Relaxed structures from a DFT study of interstitial O at the 1/2⟨110⟩ 60° dislocation in Ir (Fm-3m)

They can include metastable forms and reference structures, such as a clean host or a free molecule. Learned potentials proposed many of the starting structures, and made any amorphous part.

The defect in the dipole's cell (Ir630O), relaxed in PBEsol with the first 420 atoms held:
631
Lattice="41.2196 0 -0.6772 1.2199 26.5685 0.7014 0 0 8.1259" pbc="T T T"
Ir 24.336 1.26 -0.314
Ir 26.027 3.374 -0.24
Ir 27.737 5.492 -0.171
Ir 22.82 5.698 -0.175
Ir 40.429 3.069 -0.131
Ir 37.247 5.254 -0.142
Ir 34.148 7.5 -0.118
Ir 38.822 7.468 -0.115
Ir 29.502 7.641 -0.119
Ir 24.94 7.872 -0.109
Ir 20.484 8.04 -0.073
Ir 35.735 9.694 -0.085
Ir 40.367 9.702 -0.11
Ir 31.114 9.81 -0.072
Ir 26.536 10.019 -0.053
Ir 16.011 7.983 0.024
Ir 21.998 10.23 -0.01
Ir 28.119 12.183 -0.007
Ir 23.564 12.403 0.025
Ir 17.475 10.246 0.074
Ir 19.005 12.484 0.07
Ir 25.146 14.57 0.064
Ir 15.953 14.682 0.139
Ir 20.551 14.695 0.09
Ir 22.118 16.889 0.12
Ir 12.946 10.178 0.213
Ir 14.444 12.432 0.158
Ir 11.351 14.57 0.23
Ir 11.497 7.925 0.259
Ir 9.859 12.287 0.304
Ir 23.893 25.694 0.313
Ir 8.376 9.992 0.387
Ir 5.27 12.09 0.448
Ir 6.76 14.384 0.36
Ir 3.665 16.476 0.445
Ir 2.274 7.549 0.544
Ir 6.922 7.704 0.468
Ir 3.773 9.811 0.503
Ir 2.172 14.21 0.516
Ir 2.463 0.949 0.604
Ir 3.997 3.19 0.607
Ir 0.762 5.301 0.563
Ir 5.506 5.436 0.586
Ir 0.671 11.952 0.553
Ir 7.292 1.122 0.678
Ir 8.803 3.365 0.669
Ir 10.305 5.602 0.677
Ir 12.145 1.304 0.775
Ir 17.028 1.386 0.948
Ir 13.699 3.519 0.879
Ir 21.9 1.357 1.022
Ir 18.641 3.585 1.041
Ir 23.597 3.489 1.104
Ir 15.245 5.711 1.092
Ir 39.614 5.263 1.228
Ir 30.131 5.398 1.186
Ir 25.317 5.599 1.183
Ir 20.22 5.746 1.175
Ir 36.484 7.469 1.239
Ir 41.159 7.496 1.235
Ir 31.819 7.558 1.235
Ir 27.206 7.746 1.238
Ir 18.258 8.008 1.315
Ir 22.705 7.995 1.259
Ir 33.421 9.737 1.276
Ir 38.051 9.682 1.26
Ir 28.818 9.905 1.289
Ir 24.265 10.141 1.319
Ir 3.972 20.985 1.343
Ir 19.733 10.259 1.379
Ir 25.842 12.299 1.363
Ir 21.284 12.469 1.398
Ir 22.851 14.649 1.43
Ir 5.482 23.209 1.39
Ir 6.988 25.452 1.382
Ir 13.752 7.978 1.495
Ir 15.216 10.219 1.49
Ir 16.726 12.467 1.462
Ir 13.652 14.636 1.533
Ir 18.251 14.704 1.465
Ir 15.171 16.891 1.512
Ir 19.802 16.921 1.481
Ir 12.038 19.034 1.535
Ir 16.707 19.131 1.51
Ir 21.382 19.122 1.511
Ir 8.789 21.141 1.481
Ir 13.537 21.285 1.504
Ir 18.272 21.353 1.531
Ir 10.291 23.387 1.456
Ir 15.081 23.522 1.514
Ir 11.82 25.629 1.454
Ir 12.154 12.372 1.579
Ir 9.054 14.484 1.645
Ir 10.546 16.768 1.584
Ir 7.398 18.868 1.626
Ir 23.007 21.306 1.554
Ir 19.867 23.557 1.579
Ir 16.652 25.742 1.564
Ir 21.483 25.749 1.647
Ir 9.222 7.81 1.74
Ir 10.664 10.097 1.656
Ir 7.565 12.187 1.735
Ir 5.95 16.577 1.71
Ir 6.079 9.893 1.807
Ir 4.466 14.286 1.794
Ir 1.602 3.119 1.934
Ir 3.131 5.362 1.928
Ir 4.603 7.618 1.871
Ir 1.461 9.747 1.895
Ir 2.972 12.011 1.86
Ir 4.875 1.031 1.997
Ir 6.399 3.274 1.99
Ir 7.892 5.521 1.958
Ir 9.719 1.218 2.072
Ir 11.224 3.461 2.081
Ir 14.583 1.353 2.225
Ir 19.468 1.397 2.347
Ir 16.165 3.555 2.34
Ir 12.782 5.647 2.277
Ir 24.336 1.26 2.395
Ir 21.138 3.581 2.435
Ir 26.027 3.374 2.469
Ir 27.737 5.492 2.538
Ir 17.706 5.741 2.507
Ir 22.82 5.698 2.534
Ir 40.429 3.069 2.577
Ir 37.247 5.254 2.567
Ir 34.148 7.5 2.59
Ir 38.822 7.468 2.594
Ir 29.502 7.641 2.589
Ir 24.94 7.872 2.6
Ir 20.484 8.04 2.636
Ir 35.735 9.694 2.624
Ir 40.367 9.702 2.598
Ir 31.114 9.81 2.636
Ir 16.011 7.983 2.732
Ir 26.536 10.019 2.656
Ir 21.998 10.23 2.698
Ir 28.119 12.183 2.702
Ir 23.564 12.403 2.733
Ir 4.559 25.355 2.693
Ir 17.475 10.246 2.783
Ir 19.005 12.484 2.778
Ir 25.146 14.57 2.772
Ir 15.953 14.682 2.848
Ir 20.551 14.695 2.799
Ir 17.486 16.921 2.847
Ir 22.118 16.889 2.828
Ir 6.395 21.055 2.807
Ir 11.166 21.22 2.848
Ir 7.888 23.301 2.78
Ir 12.688 23.464 2.837
Ir 9.407 25.544 2.772
Ir 12.946 10.178 2.922
Ir 14.444 12.432 2.867
Ir 11.351 14.57 2.938
Ir 12.857 16.839 2.896
Ir 9.711 18.96 2.923
Ir 14.371 19.093 2.871
Ir 19.045 19.142 2.863
Ir 15.905 21.333 2.87
Ir 20.639 21.343 2.898
Ir 17.475 23.554 2.904
Ir 14.233 25.7 2.857
Ir 11.497 7.925 2.968
Ir 9.859 12.287 3.013
Ir 8.244 16.68 2.993
Ir 22.258 23.529 2.953
Ir 23.893 25.694 3.022
Ir 19.07 25.762 2.969
Ir 8.376 9.992 3.096
Ir 6.76 14.384 3.069
Ir 5.106 18.754 3.079
Ir 6.922 7.704 3.177
Ir 3.773 9.811 3.212
Ir 5.27 12.09 3.156
Ir 2.172 14.21 3.225
Ir 3.665 16.476 3.154
Ir 2.463 0.949 3.312
Ir 3.997 3.19 3.316
Ir 0.762 5.301 3.272
Ir 5.506 5.436 3.295
Ir 2.274 7.549 3.253
Ir 0.671 11.952 3.262
Ir 7.292 1.122 3.386
Ir 8.803 3.365 3.377
Ir 10.305 5.602 3.386
Ir 12.145 1.304 3.484
Ir 13.699 3.519 3.587
Ir 17.028 1.386 3.657
Ir 21.9 1.357 3.731
Ir 18.641 3.585 3.749
Ir 23.597 3.489 3.813
Ir 15.245 5.711 3.801
Ir 39.614 5.263 3.937
Ir 30.131 5.398 3.894
Ir 25.317 5.599 3.892
Ir 20.22 5.746 3.883
Ir 36.484 7.469 3.947
Ir 41.159 7.496 3.944
Ir 31.819 7.558 3.943
Ir 27.206 7.746 3.947
Ir 18.258 8.008 4.023
Ir 22.705 7.995 3.968
Ir 33.421 9.737 3.985
Ir 38.051 9.682 3.968
Ir 28.818 9.905 3.998
Ir 24.265 10.141 4.028
Ir 19.733 10.259 4.088
Ir 25.842 12.299 4.071
Ir 21.284 12.469 4.106
Ir 22.851 14.649 4.139
Ir 3.972 20.985 4.051
Ir 5.482 23.209 4.098
Ir 6.988 25.452 4.091
Ir 13.752 7.978 4.203
Ir 15.216 10.219 4.199
Ir 16.726 12.467 4.17
Ir 13.652 14.636 4.241
Ir 18.251 14.704 4.174
Ir 15.171 16.891 4.221
Ir 19.802 16.921 4.19
Ir 12.038 19.034 4.244
Ir 16.707 19.132 4.218
Ir 21.382 19.122 4.219
Ir 8.789 21.141 4.19
Ir 13.537 21.285 4.213
Ir 18.272 21.353 4.239
Ir 10.291 23.387 4.164
Ir 15.081 23.522 4.222
Ir 11.82 25.629 4.163
Ir 12.154 12.372 4.288
Ir 10.546 16.768 4.292
Ir 7.398 18.868 4.335
Ir 23.007 21.306 4.263
Ir 19.867 23.557 4.287
Ir 16.652 25.742 4.273
Ir 9.222 7.81 4.449
Ir 10.664 10.097 4.365
Ir 7.565 12.187 4.444
Ir 9.054 14.484 4.353
Ir 5.95 16.577 4.419
Ir 21.483 25.749 4.355
Ir 6.079 9.893 4.516
Ir 4.466 14.286 4.503
Ir 1.602 3.119 4.642
Ir 3.131 5.362 4.637
Ir 4.603 7.618 4.579
Ir 1.461 9.747 4.604
Ir 2.972 12.011 4.569
Ir 4.875 1.031 4.705
Ir 6.399 3.274 4.699
Ir 7.892 5.521 4.667
Ir 9.719 1.218 4.78
Ir 11.224 3.461 4.79
Ir 14.583 1.353 4.933
Ir 16.165 3.555 5.048
Ir 12.782 5.647 4.985
Ir 24.336 1.26 5.103
Ir 19.468 1.397 5.056
Ir 21.138 3.581 5.144
Ir 26.027 3.374 5.178
Ir 27.737 5.492 5.246
Ir 17.706 5.741 5.216
Ir 22.82 5.698 5.243
Ir 40.429 3.069 5.286
Ir 37.247 5.254 5.275
Ir 34.148 7.5 5.299
Ir 38.822 7.468 5.302
Ir 29.502 7.641 5.298
Ir 24.94 7.872 5.308
Ir 20.484 8.04 5.344
Ir 35.735 9.694 5.333
Ir 40.367 9.702 5.307
Ir 31.114 9.81 5.345
Ir 16.011 7.983 5.441
Ir 26.536 10.019 5.365
Ir 21.998 10.23 5.407
Ir 28.119 12.183 5.411
Ir 23.564 12.403 5.442
Ir 4.559 25.355 5.402
Ir 17.475 10.246 5.492
Ir 19.005 12.484 5.487
Ir 25.146 14.57 5.481
Ir 20.551 14.695 5.508
Ir 22.118 16.889 5.537
Ir 6.395 21.055 5.516
Ir 7.888 23.301 5.489
Ir 12.688 23.464 5.546
Ir 9.407 25.544 5.481
Ir 12.946 10.178 5.63
Ir 14.444 12.432 5.576
Ir 11.351 14.57 5.647
Ir 15.953 14.682 5.556
Ir 12.857 16.839 5.605
Ir 17.486 16.921 5.556
Ir 9.711 18.96 5.631
Ir 14.371 19.093 5.58
Ir 19.045 19.142 5.572
Ir 11.166 21.22 5.557
Ir 15.905 21.333 5.579
Ir 20.639 21.343 5.607
Ir 17.475 23.554 5.613
Ir 14.233 25.7 5.565
Ir 11.497 7.925 5.676
Ir 9.859 12.287 5.722
Ir 8.244 16.68 5.702
Ir 22.258 23.529 5.662
Ir 23.893 25.694 5.73
Ir 19.07 25.762 5.678
Ir 8.376 9.992 5.804
Ir 6.76 14.384 5.778
Ir 5.106 18.754 5.788
Ir 6.922 7.704 5.885
Ir 3.773 9.811 5.921
Ir 5.27 12.09 5.865
Ir 2.172 14.21 5.933
Ir 3.665 16.476 5.862
Ir 2.463 0.949 6.021
Ir 3.997 3.19 6.024
Ir 0.762 5.301 5.981
Ir 5.506 5.436 6.003
Ir 2.274 7.549 5.961
Ir 0.671 11.952 5.971
Ir 7.292 1.122 6.095
Ir 8.803 3.365 6.086
Ir 10.305 5.602 6.094
Ir 12.145 1.304 6.192
Ir 13.699 3.519 6.296
Ir 17.028 1.386 6.366
Ir 21.9 1.357 6.439
Ir 23.597 3.489 6.521
Ir 18.641 3.585 6.458
Ir 15.245 5.711 6.509
Ir 39.614 5.263 6.645
Ir 30.131 5.398 6.603
Ir 25.317 5.599 6.6
Ir 20.22 5.746 6.592
Ir 36.484 7.469 6.656
Ir 41.159 7.496 6.652
Ir 31.819 7.558 6.652
Ir 27.206 7.746 6.655
Ir 18.258 8.008 6.732
Ir 22.705 7.995 6.677
Ir 33.421 9.737 6.694
Ir 38.051 9.682 6.677
Ir 28.818 9.905 6.707
Ir 24.265 10.141 6.737
Ir 19.733 10.259 6.796
Ir 25.842 12.299 6.78
Ir 21.284 12.469 6.815
Ir 22.851 14.649 6.848
Ir 3.972 20.985 6.76
Ir 5.482 23.209 6.807
Ir 6.988 25.452 6.799
Ir 13.752 7.978 6.912
Ir 15.216 10.219 6.908
Ir 16.726 12.467 6.879
Ir 18.251 14.704 6.882
Ir 15.171 16.891 6.929
Ir 19.802 16.921 6.899
Ir 16.707 19.132 6.927
Ir 21.382 19.122 6.928
Ir 8.789 21.141 6.899
Ir 13.537 21.285 6.922
Ir 18.272 21.353 6.948
Ir 10.291 23.387 6.873
Ir 15.081 23.522 6.931
Ir 11.82 25.629 6.871
Ir 12.154 12.372 6.997
Ir 13.652 14.636 6.95
Ir 10.546 16.768 7.001
Ir 7.398 18.868 7.043
Ir 12.038 19.034 6.952
Ir 23.007 21.306 6.971
Ir 19.867 23.557 6.996
Ir 16.652 25.742 6.982
Ir 10.664 10.097 7.074
Ir 9.054 14.484 7.062
Ir 5.95 16.577 7.128
Ir 21.483 25.749 7.064
Ir 9.222 7.81 7.158
Ir 6.079 9.893 7.224
Ir 7.565 12.187 7.153
Ir 4.466 14.286 7.211
Ir 3.131 5.362 7.346
Ir 4.603 7.618 7.288
Ir 1.461 9.747 7.313
Ir 2.972 12.011 7.277
Ir 4.875 1.031 7.414
Ir 1.602 3.119 7.351
Ir 6.399 3.274 7.407
Ir 7.892 5.521 7.376
Ir 9.719 1.218 7.489
Ir 11.224 3.461 7.498
Ir 14.583 1.353 7.642
Ir 12.782 5.647 7.694
Ir 19.468 1.397 7.765
Ir 16.165 3.555 7.757
Ir 21.138 3.581 7.852
Ir 17.706 5.741 7.925
Ir 4.559 25.355 8.11
Ir 6.395 21.055 8.225
Ir 7.888 23.301 8.198
Ir 9.407 25.544 8.19
Ir 12.857 16.839 8.313
Ir 17.486 16.921 8.265
Ir 9.711 18.96 8.34
Ir 14.371 19.093 8.289
Ir 19.045 19.142 8.28
Ir 11.166 21.22 8.266
Ir 15.905 21.333 8.287
Ir 20.639 21.343 8.316
Ir 12.688 23.464 8.254
Ir 17.475 23.554 8.321
Ir 14.233 25.7 8.274
Ir 8.244 16.68 8.411
Ir 22.258 23.529 8.371
Ir 19.07 25.762 8.387
Ir 5.106 18.754 8.497
Ir 29.186 1.044 -0.289
Ir 34.023 0.863 -0.249
Ir 38.863 0.862 -0.176
Ir 35.647 3.053 -0.185
Ir 30.856 3.166 -0.22
Ir 32.511 5.319 -0.16
Ir 37.293 11.896 -0.066
Ir 38.824 14.129 -0.059
Ir 40.339 16.371 -0.083
Ir 41.81 18.613 -0.074
Ir 32.691 11.982 -0.034
Ir 34.264 14.149 -0.001
Ir 29.706 14.352 0.035
Ir 35.826 16.315 0.017
Ir 31.278 16.498 0.076
Ir 26.723 16.737 0.106
Ir 32.863 18.647 0.137
Ir 37.319 18.593 0.064
Ir 35.63 20.738 0.105
Ir 28.329 18.898 0.152
Ir 23.71 19.071 0.158
Ir 30.053 21.047 0.194
Ir 25.357 21.24 0.205
Ir 40.331 20.885 0.306
Ir 31.885 23.152 0.287
Ir 27.037 23.384 0.269
Ir 28.722 25.504 0.338
Ir 36.921 23.025 0.372
Ir 38.509 25.23 0.45
Ir 33.567 25.292 0.37
Ir 41.826 23.089 0.505
Ir 31.604 0.946 1.084
Ir 36.445 0.851 1.135
Ir 26.764 1.154 1.053
Ir 28.447 3.267 1.124
Ir 33.257 3.089 1.151
Ir 38.041 3.056 1.195
Ir 34.879 5.27 1.203
Ir 34.991 11.921 1.307
Ir 39.591 11.913 1.264
Ir 30.399 12.069 1.333
Ir 36.549 14.109 1.331
Ir 41.104 14.157 1.25
Ir 38.078 16.356 1.329
Ir 2.145 25.291 1.279
Ir 31.983 14.235 1.372
Ir 27.425 14.457 1.404
Ir 33.553 16.395 1.407
Ir 29.004 16.625 1.448
Ir 35.098 18.526 1.448
Ir 39.56 18.603 1.379
Ir 24.425 16.825 1.467
Ir 30.604 18.778 1.502
Ir 26.029 18.997 1.512
Ir 32.268 20.829 1.557
Ir 37.945 20.863 1.598
Ir 27.707 21.152 1.564
O 34.22 21.258 1.567
Ir 29.443 23.282 1.63
Ir 24.644 23.47 1.613
Ir 34.383 23.23 1.698
Ir 31.144 25.386 1.707
Ir 26.306 25.608 1.683
Ir 2.84 18.651 1.846
Ir 39.387 23.066 1.778
Ir 36.093 25.223 1.772
Ir 0.059 0.898 1.912
Ir 1.387 16.405 1.881
Ir 40.941 25.255 1.874
Ir 29.185 1.043 2.42
Ir 34.026 0.863 2.464
Ir 38.861 0.863 2.535
Ir 35.647 3.053 2.524
Ir 30.859 3.163 2.49
Ir 32.51 5.319 2.549
Ir 1.498 20.934 2.473
Ir 37.293 11.895 2.643
Ir 40.339 16.369 2.626
Ir 41.809 18.607 2.636
Ir 32.691 11.982 2.676
Ir 38.824 14.129 2.651
Ir 34.264 14.15 2.708
Ir 29.706 14.351 2.744
Ir 35.823 16.331 2.729
Ir 3.052 23.123 2.67
Ir 31.278 16.495 2.785
Ir 26.723 16.737 2.814
Ir 32.865 18.637 2.833
Ir 37.313 18.604 2.801
Ir 28.329 18.899 2.865
Ir 23.71 19.072 2.867
Ir 30.055 21.053 2.938
Ir 25.357 21.241 2.917
Ir 35.617 20.764 2.99
Ir 40.312 20.885 3.022
Ir 31.892 23.16 2.99
Ir 27.039 23.384 2.978
Ir 28.722 25.504 3.049
Ir 36.948 23.034 3.1
Ir 33.577 25.297 3.097
Ir 41.825 23.083 3.218
Ir 38.509 25.232 3.166
Ir 36.432 0.836 3.846
Ir 31.612 0.94 3.801
Ir 26.762 1.155 3.762
Ir 28.449 3.265 3.833
Ir 38.034 3.047 3.904
Ir 33.254 3.091 3.86
Ir 34.88 5.272 3.912
Ir 34.992 11.92 4.015
Ir 39.591 11.911 3.972
Ir 30.399 12.069 4.042
Ir 36.546 14.115 4.038
Ir 41.105 14.155 3.959
Ir 38.081 16.347 4.034
Ir 2.143 25.289 3.99
Ir 31.982 14.236 4.081
Ir 27.428 14.463 4.112
Ir 33.551 16.393 4.119
Ir 39.556 18.604 4.091
Ir 29.01 16.632 4.158
Ir 24.424 16.825 4.176
Ir 35.081 18.533 4.171
Ir 30.62 18.791 4.211
Ir 26.028 18.999 4.222
Ir 32.449 20.923 4.268
Ir 37.901 20.852 4.322
Ir 27.716 21.153 4.28
Ir 29.447 23.284 4.339
Ir 24.645 23.471 4.322
Ir 34.342 23.033 4.37
Ir 31.152 25.391 4.416
Ir 26.303 25.609 4.392
Ir 39.368 23.044 4.498
Ir 36.036 25.19 4.476
Ir 0.056 0.895 4.621
Ir 1.387 16.404 4.589
Ir 2.841 18.65 4.552
Ir 40.93 25.248 4.583
Ir 29.191 1.042 5.128
Ir 38.843 0.848 5.241
Ir 34.028 0.858 5.17
Ir 35.644 3.053 5.233
Ir 30.852 3.179 5.199
Ir 1.551 20.937 5.185
Ir 32.512 5.32 5.258
Ir 40.339 16.368 5.335
Ir 41.809 18.612 5.342
Ir 37.293 11.894 5.351
Ir 32.691 11.981 5.384
Ir 34.264 14.145 5.416
Ir 38.826 14.124 5.357
Ir 35.823 16.334 5.434
Ir 3.066 23.129 5.38
Ir 29.706 14.35 5.452
Ir 31.285 16.514 5.494
Ir 26.723 16.737 5.523
Ir 37.31 18.599 5.504
Ir 32.878 18.674 5.551
Ir 28.329 18.897 5.571
Ir 23.709 19.07 5.576
Ir 34.862 20.799 5.616
Ir 30.071 21.05 5.628
Ir 25.347 21.241 5.624
Ir 40.362 20.88 5.723
Ir 31.898 23.16 5.704
Ir 27.041 23.386 5.687
Ir 36.781 22.925 5.775
Ir 33.604 25.262 5.803
Ir 28.73 25.503 5.757
Ir 41.831 23.086 5.923
Ir 38.466 25.189 5.872
Ir 31.613 0.939 6.497
Ir 26.762 1.155 6.471
Ir 28.448 3.266 6.54
Ir 36.427 0.835 6.55
Ir 38.033 3.046 6.611
Ir 33.254 3.091 6.567
Ir 34.88 5.272 6.62
Ir 34.992 11.919 6.723
Ir 39.59 11.912 6.681
Ir 36.546 14.116 6.745
Ir 41.105 14.155 6.668
Ir 38.083 16.344 6.744
Ir 2.15 25.291 6.697
Ir 30.399 12.069 6.751
Ir 31.982 14.238 6.789
Ir 27.428 14.464 6.822
Ir 33.55 16.39 6.825
Ir 39.56 18.604 6.79
Ir 29.009 16.631 6.863
Ir 24.424 16.825 6.884
Ir 35.088 18.513 6.875
Ir 30.619 18.789 6.916
Ir 26.028 18.998 6.929
Ir 32.452 20.917 6.981
Ir 37.951 20.854 7.011
Ir 27.716 21.152 6.974
Ir 29.447 23.283 7.048
Ir 24.645 23.471 7.03
Ir 34.374 22.982 7.122
Ir 31.154 25.388 7.125
Ir 26.304 25.609 7.1
Ir 39.402 23.054 7.193
Ir 36.03 25.19 7.188
Ir 0.06 0.898 7.328
Ir 1.387 16.405 7.298
Ir 2.84 18.651 7.262
Ir 40.941 25.256 7.288
Ir 1.544 20.941 7.901
Ir 3.067 23.13 8.09
